Relaxed structures from a DFT study of interstitial H in amorphous In-W oxide (In:W = 14:1)

They can include metastable forms and reference structures, such as a clean host or a free molecule. Learned potentials proposed many of the starting structures, and made any amorphous part.

A periodic cell (HIn56O96W4, charge -1), relaxed in HSE06:
157
Lattice="12.7187 0 0 0 12.7187 0 0 0 12.7187" pbc="T T T"
In 5.172 1.43 0.12
O 8.584 5.109 0.055
In 12.173 8.01 0.3
O 9.306 11.979 0.319
In 7.538 6.955 0.482
O 5.761 8.006 0.642
O 6.502 12.263 0.618
In 2.357 6.982 0.727
In 9.536 9.787 0.754
In 3.25 11.046 0.865
In 7.627 3.494 1.031
O 3.057 8.937 1.048
O 3.478 0.597 1.117
O 9.801 1.853 1.132
In 4.492 4.636 1.132
O 0.119 3.243 1.169
O 11.863 0.403 1.279
In 1.924 2.177 1.384
O 6.42 5.31 1.499
O 10.568 8.153 1.537
O 5.66 2.745 1.682
O 0.567 6.776 1.805
W 9.906 0.198 1.851
O 10.63 5.106 2.05
O 7.813 10.166 2.08
O 10.626 11.057 2.111
O 2.971 3.734 2.173
O 3.751 6.357 2.154
O 5.131 10.454 2.227
W 6.561 11.539 2.282
In 4.523 8.304 2.356
O 8.04 7.349 2.525
O 8.242 0.061 2.676
In 12.528 4.58 2.829
O 2.48 11.354 2.776
O 5.622 0.175 3.127
O 7.923 3.202 3.075
O 1.519 1.375 3.234
In 10.057 6.902 3.153
In 3.405 0.358 3.425
In 6.721 5.869 3.486
O 10.432 0.499 3.629
In 6.008 2.408 3.695
O 0.163 9.101 3.92
In 11.212 10.268 3.906
In 12.407 1.112 4.002
O 11.558 3.068 3.963
In 0.971 7.21 3.976
O 5.762 7.816 4.01
In 7.666 8.944 3.994
In 9.582 3.665 4.191
In 3.215 4.164 4.233
O 1.378 5.131 4.161
O 2.825 8.525 4.205
O 11.686 6.224 4.279
O 9.806 8.736 4.336
O 7.144 11.054 4.289
O 3.942 2.162 4.357
O 8.613 5.615 4.42
In 1.692 10.435 4.393
O 5.485 4.471 4.49
O 12.638 11.768 4.577
In 8.812 12.579 4.957
O 3.748 12.192 5.375
O 6.14 1.374 5.474
O 8.97 1.978 5.555
In 4.241 8.123 5.65
O 10.156 11.087 5.583
O 3.619 5.884 5.85
In 5.847 11.864 5.815
O 7.86 8.121 6.016
O 12.318 1.282 6.157
O 10.151 4.328 6.233
O 2.697 3.41 6.347
In 11.691 5.751 6.337
O 0.712 7.033 6.285
O 5.281 9.923 6.386
In 4.043 1.487 6.463
In 8.513 6.031 6.479
O 1.421 10.689 6.499
In 9.737 9.128 6.565
In 5.266 4.926 6.731
In 12.024 11.781 6.697
O 7.665 12.457 6.658
In 10.607 2.325 6.833
In 7.303 2.257 6.909
In 1.924 5.36 6.942
O 7.278 4.48 7.048
In 1.125 2.3 7.144
O 10.215 7.046 7.159
O 5.368 7.259 7.189
O 0.17 4.183 7.264
In 0.918 8.811 7.374
O 3.033 8.823 7.438
O 11.637 9.681 7.376
In 3.328 11.118 7.388
O 2.374 0.743 7.639
O 5.243 2.888 7.556
O 10.319 0.305 7.677
In 6.654 8.876 7.662
O 4.925 12.553 7.774
O 8.392 10.011 8.021
O 7.786 6.823 8.541
In 8.491 12.17 8.48
O 10.541 2.798 8.832
O 2.21 6.309 8.759
In 3.947 7.396 8.751
O 12.537 11.855 8.847
O 7.672 1.615 8.859
H 4.829 10.25 8.894
O 5.303 5.55 8.988
O 11.979 5.899 8.977
O 0.385 1.998 9.137
In 10.136 6.675 9.361
In 12.203 3.881 9.525
O 0.662 8.895 9.504
O 2.703 11.37 9.542
In 1.455 0.268 9.582
In 11.108 0.603 9.628
In 5.468 2.393 9.553
In 11.551 10.039 9.581
O 3.427 3.33 9.681
W 6.974 5.635 9.693
O 10.113 8.59 9.84
O 6.496 8.913 9.822
O 8.913 5.081 9.855
In 5.039 11.698 9.922
O 9.935 11.369 9.963
In 8.88 2.984 10.144
O 6.866 3.815 10.147
In 0.72 6.745 10.237
In 8.398 9.682 10.255
O 7.266 11.678 10.263
O 3.688 8.176 10.595
O 1.147 4.63 10.685
O 4.982 0.859 10.782
In 2.276 9.687 10.861
O 9.679 1.3 11.019
W 2.725 3.781 11.24
O 6.678 6.481 11.18
O 12.459 0.499 11.307
O 11.086 3.627 11.397
O 11.505 6.615 11.598
In 5.401 8.85 11.583
In 8.014 0.235 11.719
O 4.377 10.677 11.769
O 1.945 2.326 11.921
O 1.243 7.903 11.899
O 4.392 3.344 12.123
O 3.047 5.368 12.234
O 8.274 8.805 12.187
O 11.467 9.897 12.171
O 7.22 2.06 12.25
O 1.589 11.048 12.284
In 11.66 2.054 12.6
In 10.62 5.159 12.713
In 12.412 11.622 12.689

A periodic cell (HIn56O96W4, charge -1), relaxed in r2SCAN:
157
Lattice="12.7187 0 0 0 12.7187 0 0 0 12.7187" pbc="T T T"
In 10.659 5.213 0.027
In 12.424 11.618 0.021
In 5.163 1.421 0.052
O 8.622 5.117 0.071
In 12.146 8.035 0.315
O 9.314 11.993 0.299
In 7.543 6.931 0.524
O 6.516 12.291 0.597
O 5.727 7.95 0.692
In 9.469 9.792 0.671
In 2.332 6.969 0.764
In 3.281 11.06 0.868
In 7.652 3.493 1.022
O 3.466 0.592 1.096
O 0.053 3.245 1.142
In 4.502 4.625 1.056
O 3.017 8.944 1.087
O 9.762 1.874 1.158
O 11.867 0.446 1.287
In 1.859 2.148 1.377
O 10.383 8.026 1.364
O 6.42 5.288 1.509
O 5.625 2.747 1.617
W 9.927 0.201 1.846
O 0.501 6.736 1.798
O 10.655 11.022 2.043
O 2.931 3.743 2.072
O 10.588 5.071 2.1
O 7.816 10.163 2.052
O 3.728 6.312 2.204
O 5.128 10.46 2.212
W 6.568 11.553 2.258
In 4.488 8.296 2.396
O 8.001 7.349 2.556
O 8.255 0.054 2.684
In 12.506 4.553 2.841
O 2.516 11.349 2.799
O 5.625 0.202 3.107
O 7.911 3.172 3.07
O 1.528 1.366 3.243
In 10.033 6.9 3.163
In 3.427 0.365 3.418
In 6.694 5.863 3.511
O 10.461 0.454 3.636
In 6.016 2.389 3.671
O 0.132 9.087 3.746
In 11.189 10.291 3.888
In 12.425 1.106 4.035
O 11.553 3.047 4.018
In 0.932 7.189 3.992
O 5.731 7.79 4.028
In 7.63 8.95 4.004
In 3.244 4.236 4.133
In 9.568 3.674 4.199
O 1.357 5.1 4.168
O 2.79 8.49 4.228
O 3.938 2.207 4.278
O 11.669 6.228 4.313
O 9.802 8.744 4.294
O 7.143 11.059 4.284
O 8.604 5.605 4.431
In 1.658 10.379 4.35
O 5.481 4.441 4.496
O 12.651 11.743 4.573
In 8.802 12.593 4.939
O 6.118 1.375 5.502
O 8.987 1.983 5.549
O 3.802 12.27 5.451
O 10.146 11.082 5.584
In 4.212 8.056 5.692
O 3.588 5.843 5.797
In 5.872 11.775 5.888
O 7.875 8.105 5.991
O 12.433 1.272 6.181
O 10.16 4.348 6.263
O 0.736 7.034 6.286
O 5.341 9.79 6.292
In 4.063 1.549 6.383
O 2.749 3.368 6.381
In 11.696 5.772 6.405
In 8.509 6.023 6.507
O 1.42 10.637 6.471
In 9.746 9.142 6.559
In 12.064 11.762 6.716
O 7.677 12.488 6.658
In 10.665 2.328 6.795
In 5.232 4.853 6.766
In 7.315 2.233 6.979
In 1.938 5.329 6.952
O 7.269 4.473 7.064
O 5.37 7.121 7.177
O 10.205 7.093 7.154
In 1.216 2.245 7.259
O 0.203 4.141 7.302
In 0.968 8.776 7.436
O 11.662 9.678 7.405
In 3.241 11.16 7.409
O 10.447 0.286 7.627
O 5.262 2.751 7.632
O 3.1 8.815 7.555
In 6.657 8.798 7.64
O 2.527 0.682 7.75
O 5.071 12.046 7.94
O 8.38 10.033 8.009
In 8.579 12.236 8.453
O 7.799 6.994 8.57
O 7.987 1.599 8.836
O 10.6 2.799 8.81
O 2.177 6.304 8.786
O 11.948 5.957 8.906
In 4.015 7.256 8.855
O 12.654 11.841 8.888
O 5.157 5.156 8.998
O 0.435 1.967 9.216
In 10.099 6.763 9.373
In 12.21 3.923 9.479
H 5.859 7.182 9.53
O 0.662 8.9 9.549
In 11.204 0.653 9.606
O 3.098 3.355 9.589
In 11.563 10.08 9.624
O 2.843 11.274 9.588
In 1.555 0.217 9.746
In 5.216 2.743 9.73
W 6.877 5.739 9.684
O 6.176 9.487 9.714
O 8.851 5.192 9.81
O 10.067 8.681 9.906
O 9.983 11.469 9.958
In 5.168 11.656 10.001
In 8.928 3.078 10.135
O 6.916 3.845 10.104
In 0.656 6.79 10.246
In 8.324 9.801 10.191
O 7.344 11.797 10.279
O 4.914 0.92 10.717
O 3.713 8.134 10.693
O 1.024 4.697 10.788
In 2.302 9.633 10.911
O 9.839 1.402 11.095
W 2.6 3.814 11.233
O 12.53 0.479 11.336
O 6.695 6.361 11.314
O 11.069 3.725 11.354
O 11.484 6.671 11.548
In 5.473 8.84 11.627
In 8.117 0.344 11.691
O 4.457 10.689 11.807
O 1.914 2.321 11.94
O 4.42 3.385 11.896
O 1.23 7.915 11.941
O 8.048 8.911 12.097
O 7.229 2.108 12.212
O 3.024 5.372 12.248
O 11.455 9.91 12.154
O 1.618 11.087 12.263
In 11.577 2.071 12.53

A periodic cell (HIn56O96W4, charge -1), relaxed in HSE06:
157
Lattice="12.7187 0 0 0 12.7187 0 0 0 12.7187" pbc="T T T"
In 10.648 5.204 0.001
In 5.166 1.445 0.06
O 8.624 5.133 0.119
In 12.148 8.038 0.333
O 9.314 11.99 0.311
In 7.553 6.949 0.521
O 5.764 7.985 0.645
O 6.528 12.302 0.62
In 2.338 7.019 0.749
In 9.484 9.792 0.695
In 3.288 11.075 0.865
In 7.623 3.517 1.03
O 3.48 0.596 1.104
In 4.488 4.641 1.078
O 3.076 8.968 1.057
O 9.796 1.843 1.157
O 0.073 3.198 1.199
O 11.862 0.398 1.259
In 1.894 2.158 1.424
O 10.41 8.059 1.412
O 6.406 5.306 1.512
O 5.616 2.762 1.627
O 0.54 6.831 1.804
W 9.934 0.185 1.855
O 2.953 3.75 2.119
O 10.648 5.113 2.061
O 3.743 6.357 2.148
O 7.811 10.168 2.058
O 10.621 11.027 2.083
O 5.146 10.469 2.202
In 4.54 8.302 2.348
W 6.578 11.555 2.265
O 8.002 7.347 2.561
O 8.265 0.045 2.695
O 2.556 11.324 2.824
In 12.495 4.536 2.856
O 5.632 0.195 3.117
O 7.904 3.164 3.065
In 10.037 6.896 3.155
O 1.526 1.316 3.251
In 3.443 0.342 3.434
In 6.697 5.86 3.506
O 10.464 0.463 3.631
In 6.002 2.394 3.671
O 0.118 9.09 3.813
In 11.181 10.282 3.9
In 12.42 1.108 4.042
O 11.53 3.042 4.006
In 0.93 7.193 3.989
O 5.728 7.789 4.007
In 7.628 8.944 4.01
O 1.357 5.11 4.13
In 9.548 3.639 4.214
In 3.229 4.217 4.179
O 3.929 2.192 4.282
O 11.668 6.227 4.311
O 2.766 8.484 4.269
O 9.793 8.737 4.307
O 7.135 11.049 4.28
O 8.61 5.581 4.408
In 1.648 10.376 4.355
O 5.466 4.451 4.482
O 12.637 11.746 4.588
In 8.789 12.578 4.932
O 6.109 1.387 5.501
O 3.826 12.272 5.478
O 8.977 1.961 5.552
O 10.133 11.079 5.577
In 4.221 8.073 5.686
O 3.586 5.827 5.829
In 5.865 11.745 5.901
O 7.878 8.073 5.99
O 12.403 1.291 6.18
O 10.163 4.324 6.257
O 0.729 7.019 6.302
O 5.405 9.753 6.272
In 4.054 1.563 6.369
O 2.714 3.365 6.362
In 11.697 5.75 6.381
In 8.515 6.007 6.474
In 9.739 9.124 6.543
O 1.419 10.644 6.47
O 7.662 12.456 6.645
In 12.037 11.762 6.7
In 10.63 2.306 6.813
In 5.24 4.871 6.772
In 7.292 2.245 6.957
O 7.265 4.464 7.001
In 1.941 5.342 6.989
O 10.205 7.062 7.134
In 1.189 2.258 7.237
O 5.352 7.134 7.19
O 0.212 4.168 7.314
In 0.979 8.776 7.41
O 11.659 9.669 7.365
In 3.203 11.196 7.431
O 3.102 8.839 7.542
O 10.433 0.278 7.633
O 5.239 2.761 7.624
In 6.678 8.779 7.649
O 2.513 0.701 7.722
O 8.396 10.01 8.006
O 5.054 11.98 7.968
In 8.564 12.223 8.439
O 7.798 6.953 8.565
O 8.006 1.599 8.77
O 10.61 2.796 8.815
O 2.179 6.332 8.801
In 4.005 7.289 8.845
O 11.926 5.94 8.949
O 12.622 11.845 8.856
O 5.173 5.155 8.993
O 0.437 1.975 9.194
In 10.072 6.746 9.329
In 12.209 3.916 9.497
H 5.864 7.17 9.547
O 0.643 8.905 9.518
In 11.544 10.059 9.545
In 11.174 0.638 9.609
O 3.103 3.36 9.629
O 2.79 11.307 9.597
In 1.513 0.228 9.694
In 5.191 2.766 9.72
W 6.88 5.724 9.693
O 6.233 9.47 9.732
O 8.85 5.172 9.825
O 10.077 8.653 9.881
O 9.987 11.439 9.931
In 5.19 11.692 10.018
In 8.911 3.051 10.088
O 6.913 3.824 10.075
In 8.352 9.797 10.202
In 0.633 6.796 10.253
O 7.364 11.816 10.28
O 4.951 0.954 10.721
O 3.711 8.204 10.653
O 1.035 4.701 10.772
In 2.26 9.65 10.887
O 9.805 1.398 11.066
O 12.52 0.484 11.308
W 2.594 3.83 11.261
O 6.716 6.317 11.317
O 11.113 3.694 11.386
O 11.511 6.667 11.591
In 5.449 8.881 11.608
In 8.111 0.347 11.723
O 4.483 10.738 11.795
O 4.406 3.407 11.926
O 1.229 7.935 11.919
O 1.906 2.363 11.988
O 8.12 8.899 12.102
O 11.453 9.905 12.201
O 7.23 2.107 12.251
O 2.995 5.378 12.269
O 1.62 11.066 12.283
In 11.607 2.059 12.56
In 12.428 11.616 12.689

A periodic cell (HIn56O96W4, charge -1), relaxed in r2SCAN:
157
Lattice="12.7187 0 0 0 12.7187 0 0 0 12.7187" pbc="T T T"
In 10.652 5.199 0.048
In 5.209 1.382 0.072
In 12.44 11.589 0.101
In 12.175 7.992 0.282
O 9.362 11.961 0.313
In 7.558 6.94 0.493
O 6.558 12.252 0.601
O 5.744 7.948 0.719
In 9.505 9.76 0.696
In 2.361 6.872 0.777
In 3.287 11.04 0.843
In 7.686 3.484 0.998
O 3.018 8.895 1.024
O 3.492 0.572 1.078
O 0.061 3.261 1.12
In 4.55 4.592 1.057
O 9.768 1.843 1.157
In 1.871 2.161 1.325
O 10.422 7.973 1.347
O 11.892 0.432 1.385
O 6.461 5.284 1.485
O 5.686 2.731 1.621
O 0.512 6.682 1.787
W 9.951 0.173 1.868
O 2.909 3.778 2.023
O 10.566 5.028 2.115
O 7.84 10.151 2.071
O 10.677 10.989 2.065
O 3.77 6.277 2.245
O 5.129 10.455 2.2
W 6.581 11.532 2.277
In 4.473 8.299 2.402
O 8.033 7.362 2.532
O 8.281 0.039 2.7
In 12.533 4.553 2.837
O 2.525 11.356 2.768
O 7.977 3.17 3.039
O 5.658 0.205 3.096
O 1.552 1.378 3.2
In 10.048 6.899 3.163
In 3.451 0.397 3.36
In 6.721 5.901 3.481
O 10.479 0.435 3.666
In 6.091 2.402 3.65
O 0.158 9.096 3.734
In 11.214 10.293 3.927
In 12.461 1.088 4.022
O 11.599 3.037 4.017
In 0.93 7.2 3.983
O 5.76 7.819 4.022
In 7.665 8.955 4.011
In 3.293 4.31 4.064
O 3.996 2.275 4.171
In 9.619 3.701 4.166
O 1.382 5.13 4.174
O 2.826 8.504 4.168
O 11.676 6.218 4.304
O 9.832 8.737 4.311
In 1.69 10.386 4.335
O 7.147 11.063 4.299
O 8.613 5.62 4.427
O 5.567 4.465 4.502
O 12.683 11.734 4.598
In 8.838 12.598 4.962
O 3.848 12.36 5.385
O 6.154 1.425 5.491
O 9.028 2.01 5.552
O 10.166 11.078 5.621
O 3.639 5.872 5.745
In 4.224 8.088 5.671
In 5.885 11.811 5.91
O 7.911 8.107 6.004
O 12.454 1.247 6.185
O 10.167 4.372 6.229
In 4.112 1.734 6.267
O 2.709 3.4 6.275
O 0.719 7.049 6.268
O 5.327 9.831 6.318
In 11.7 5.783 6.418
In 8.558 6.037 6.502
O 1.502 10.652 6.47
In 9.777 9.139 6.604
In 5.322 4.949 6.704
O 7.7 12.53 6.67
In 10.73 2.372 6.785
In 1.927 5.321 6.825
In 12.075 11.786 6.759
In 7.382 2.286 6.936
O 0.172 4.116 7.25
O 7.335 4.527 7.175
O 10.216 7.088 7.239
O 5.406 7.154 7.161
In 1.217 2.262 7.276
In 3.149 11.618 7.322
In 0.97 8.801 7.421
O 11.705 9.696 7.412
O 3.056 8.565 7.478
O 5.315 2.902 7.585
In 6.663 8.826 7.606
O 10.429 0.321 7.655
O 2.685 0.893 7.676
O 5.107 12.195 7.945
O 8.38 10.037 8.011
In 8.58 12.231 8.474
O 7.693 6.983 8.615
H 3.318 9.675 8.604
O 2.225 6.091 8.748
O 10.54 2.824 8.796
In 3.969 7.174 8.789
O 7.731 1.615 8.9
O 12.018 5.904 8.909
O 0.024 11.849 8.945
O 5.318 5.472 9.016
O 0.387 1.97 9.223
O 3.214 10.495 9.19
In 12.213 3.882 9.509
In 10.235 6.733 9.496
In 11.244 0.622 9.615
In 5.512 2.354 9.593
O 3.387 3.32 9.617
O 0.707 8.82 9.553
W 7.002 5.663 9.705
O 6.198 9.362 9.706
In 11.639 10.085 9.664
O 8.924 5.157 9.795
O 10.115 8.678 9.861
O 10.008 11.44 9.943
In 5.219 11.488 9.933
In 1.59 0.369 10.171
In 8.94 3.031 10.176
O 6.914 3.832 10.183
In 0.778 6.689 10.207
In 8.363 9.746 10.189
O 7.37 11.711 10.277
O 3.746 7.965 10.656
O 5.036 0.748 10.763
O 1.121 4.61 10.773
In 2.34 9.503 10.985
O 9.806 1.341 11.055
W 2.752 3.77 11.202
O 6.631 6.597 11.161
O 12.437 0.49 11.45
O 11.022 3.699 11.369
O 11.474 6.624 11.517
In 5.458 8.728 11.61
In 8.117 0.269 11.712
O 4.382 10.578 11.738
O 1.98 2.273 11.875
O 1.262 7.802 11.934
O 4.455 3.301 12.014
O 8.117 8.87 12.109
O 7.272 2.075 12.199
O 3.141 5.365 12.196
O 11.499 9.881 12.163
O 1.63 11.09 12.185
In 11.548 2.069 12.579
O 8.603 5.126 12.701

A periodic cell (HIn56O96W4, charge -1), relaxed in HSE06:
157
Lattice="12.7187 0 0 0 12.7187 0 0 0 12.7187" pbc="T T T"
O 8.581 5.161 0.036
In 10.616 5.187 0.02
In 12.432 11.586 0.027
In 5.218 1.414 0.082
In 12.16 7.984 0.28
O 9.366 11.956 0.323
In 7.558 6.98 0.509
O 6.568 12.257 0.617
In 2.363 6.937 0.749
O 5.779 8.014 0.7
In 9.519 9.756 0.72
In 3.28 11.042 0.841
In 7.646 3.522 1.007
O 3.072 8.915 1.009
O 3.515 0.57 1.092
O 9.83 1.794 1.141
In 4.529 4.625 1.097
O 0.11 3.212 1.196
O 11.908 0.351 1.385
In 1.933 2.164 1.397
O 10.428 7.98 1.378
O 6.438 5.317 1.503
O 5.679 2.755 1.637
O 0.539 6.769 1.773
W 9.968 0.144 1.879
O 2.937 3.787 2.093
O 10.611 5.05 2.078
O 7.832 10.153 2.078
O 10.617 10.981 2.132
O 3.768 6.333 2.183
O 5.144 10.473 2.2
W 6.593 11.534 2.28
In 4.501 8.311 2.387
O 8.031 7.369 2.551
O 8.296 0.026 2.709
In 12.527 4.552 2.842
O 2.558 11.332 2.788
O 7.981 3.155 3.025
O 5.681 0.205 3.103
O 1.567 1.321 3.231
In 10.048 6.894 3.154
In 3.483 0.355 3.383
In 6.72 5.906 3.488
In 6.087 2.405 3.646
O 10.48 0.448 3.667
O 0.161 9.104 3.8
In 12.458 1.088 4.025
O 11.589 3.033 3.984
In 0.94 7.209 3.965
O 5.76 7.818 4.016
In 7.664 8.954 4.021
In 11.216 10.284 3.958
In 3.263 4.272 4.133
O 1.38 5.153 4.122
O 3.998 2.249 4.168
In 9.614 3.666 4.155
O 2.832 8.501 4.185
O 11.678 6.231 4.288
O 9.826 8.734 4.331
In 1.699 10.387 4.346
O 7.139 11.048 4.301
O 8.618 5.594 4.397
O 5.557 4.473 4.497
O 12.673 11.737 4.634
In 8.821 12.589 4.954
O 3.887 12.33 5.398
O 6.15 1.443 5.488
O 9.013 1.996 5.55
O 10.15 11.085 5.626
In 4.234 8.09 5.678
O 3.642 5.863 5.767
In 5.88 11.771 5.938
O 7.915 8.068 6.007
O 12.399 1.277 6.176
In 4.112 1.75 6.239
O 2.675 3.421 6.228
O 10.179 4.357 6.184
O 0.72 7.032 6.268
O 5.377 9.791 6.338
In 11.708 5.768 6.379
In 8.579 6.008 6.463
O 1.549 10.63 6.458
In 9.765 9.109 6.589
In 5.336 4.968 6.698
In 12.022 11.8 6.742
O 7.688 12.495 6.661
In 10.684 2.368 6.804
In 7.361 2.308 6.903
In 1.938 5.343 6.86
O 7.34 4.517 7.11
In 1.171 2.292 7.238
O 0.189 4.161 7.237
O 10.217 7.043 7.229
O 5.407 7.144 7.174
O 11.706 9.654 7.326
In 0.989 8.797 7.381
In 3.115 11.667 7.351
O 2.655 0.941 7.536
O 3.057 8.516 7.464
O 5.282 2.934 7.564
In 6.686 8.793 7.629
O 10.385 0.357 7.681
O 8.389 10.01 8.008
O 5.077 12.194 7.968
In 8.563 12.238 8.476
O 7.694 6.951 8.64
H 3.325 9.654 8.566
O 7.686 1.635 8.841
O 10.506 2.925 8.769
O 2.238 6.089 8.774
In 3.972 7.169 8.796
O 12.664 11.82 8.843
O 5.336 5.483 9.036
O 12.014 5.885 8.952
O 3.213 10.462 9.149
O 0.34 1.979 9.177
In 12.2 3.871 9.541
In 10.228 6.706 9.484
O 0.689 8.821 9.506
In 11.613 10.056 9.521
In 11.264 0.587 9.616
In 5.506 2.366 9.556
O 3.405 3.295 9.687
W 7.002 5.665 9.743
O 6.231 9.367 9.73
O 10.124 8.649 9.827
O 8.914 5.156 9.863
O 10.009 11.389 9.909
In 5.229 11.521 9.946
In 8.909 3.003 10.117
In 1.693 0.435 10.168
O 6.906 3.825 10.178
In 0.772 6.689 10.204
In 8.393 9.752 10.198
O 7.389 11.728 10.276
O 3.737 8.001 10.638
O 5.123 0.787 10.776
O 1.127 4.608 10.765
O 9.745 1.306 10.945
In 2.313 9.53 10.933
W 2.746 3.79 11.244
O 6.625 6.59 11.184
O 12.411 0.507 11.443
O 11.053 3.647 11.421
O 11.462 6.613 11.537
In 5.425 8.762 11.602
In 8.112 0.276 11.74
O 4.374 10.613 11.713
O 1.246 7.823 11.899
O 1.966 2.336 11.956
O 4.427 3.33 12.085
O 8.18 8.866 12.108
O 3.112 5.384 12.212
O 11.47 9.869 12.244
O 7.289 2.08 12.252
O 1.605 10.983 12.258
In 11.62 2.061 12.639
